Relaxed surfaces of HfTaB3Sn (Cmcm)

Miller indices refer to the conventional cell with roughly a = 3.3 Å, b = 28.6 Å, c = 3.1 Å. A slab's termination, or an adsorbate's site, needn't be the most stable one. Unless it was free, the lattice is the bulk crystal's, which may come from another functional.

A (010) slab (6 B, 2 Hf, 2 Sn and 2 Ta atoms), relaxed in r2SCAN with the first 6 atoms held:
12
Lattice="3.1032 0 0 0 3.3542 0 0 0 27.2817" pbc="T T F"
B 2.327 0 11.312
Hf 0.776 1.677 12.255
B 2.327 0 13.199
B 0.776 0 14.083
Hf 2.327 1.677 15.027
B 0.776 0 15.97
Sn 0.776 0 7.406
Ta 2.327 1.677 9.604
B 0.776 0 10.42
B 2.327 0 16.862
Ta 0.776 1.677 17.677
Sn 2.327 0 19.875
